Relaxed structures: I4/mmm Ba2HfS4(001) on Fm-3m CaO(100)

1 cell of Ba2HfS4(001) on 2 of CaO(100), with [100] along [001]; the film is strained by −2.6% and −2.6% in the plane and +1.6% along its normal. The learned potential PET-MAD placed the film on the substrate, for up to three pairs of terminations. DFT then relaxed up to 6 Å on each side of the interface, with the rest of the substrate held and the rest of the film rigid, and the same atoms of each slab alone.

The interface (6 Ba, 16 Ca, 3 Hf, 16 O and 12 S atoms), relaxed in r2SCAN+rVV10:
53
Lattice="3.3892 3.3892 0 -3.3892 3.3892 0 0 0 53.76" pbc="T T F"
O -0.001 3.386 6.581
Ca -1.694 5.081 6.55
Ca 1.695 5.081 6.55
O -0.001 6.775 6.581
O 1.694 1.694 8.926
Ca -3.388 3.388 8.916
Ca 0.001 3.388 8.916
O 1.694 5.084 8.926
O 0 0 11.308
Ca -1.695 1.695 11.308
Ca 1.695 1.695 11.308
O 0 3.389 11.308
Ca 0 0 13.704
O -1.695 1.695 13.704
O 1.695 1.695 13.704
Ca 0 3.389 13.704
O 0 0 16.101
Ca -1.695 1.695 16.101
Ca 1.695 1.695 16.101
O 0 3.389 16.101
Ca 0 0 18.497
O -1.695 1.695 18.497
O 1.695 1.695 18.497
Ca 0 3.389 18.497
Ca 1.695 1.698 20.862
O -3.378 3.387 20.901
O -0.01 3.387 20.901
Ca 1.695 5.072 20.896
O 1.694 1.729 23.063
Ca -3.362 3.385 23.285
Ca -0.025 3.386 23.287
O 1.697 5.036 23.502
S -1.679 4.593 26.078
Ba 1.706 4.738 26.4
S 0.026 2.956 28.665
Hf -1.68 4.642 28.659
S 0.004 6.345 28.666
Ba 1.711 4.631 30.971
S -1.681 4.629 31.262
S 1.708 4.627 34.079
Ba -1.679 4.631 34.369
S 0.015 2.936 36.668
Hf 1.71 4.631 36.67
S 0.015 6.325 36.668
Ba -1.678 4.631 38.968
S 1.708 4.628 39.259
S -1.681 4.627 42.076
Ba 1.71 4.631 42.366
S 0.011 2.929 44.654
Hf -1.679 4.628 44.697
S 0.015 6.322 44.656
Ba 1.712 4.626 46.862
S -1.679 4.626 47.248

The strained slab of I4/mmm Ba2HfS4(001) alone (6 Ba, 3 Hf and 12 S atoms), relaxed in r2SCAN+rVV10:
21
Lattice="3.3892 3.3892 0 -3.3892 3.3892 0 0 0 34.56" pbc="T T F"
S -1.679 4.611 6.689
Ba 1.711 4.612 7.058
Hf -1.679 4.611 9.243
S 0.017 2.918 9.288
S 0.017 6.305 9.288
Ba 1.712 4.613 11.584
S -1.68 4.611 11.874
S 1.709 4.61 14.692
Ba -1.678 4.613 14.982
S 0.016 2.919 17.281
Hf 1.711 4.613 17.283
S 0.016 6.308 17.28
Ba -1.677 4.613 19.581
S 1.709 4.611 19.871
S -1.68 4.61 22.689
Ba 1.711 4.613 22.979
S 0.012 2.912 25.266
Hf -1.678 4.61 25.31
S 0.016 6.304 25.269
Ba 1.713 4.608 27.475
S -1.678 4.608 27.861
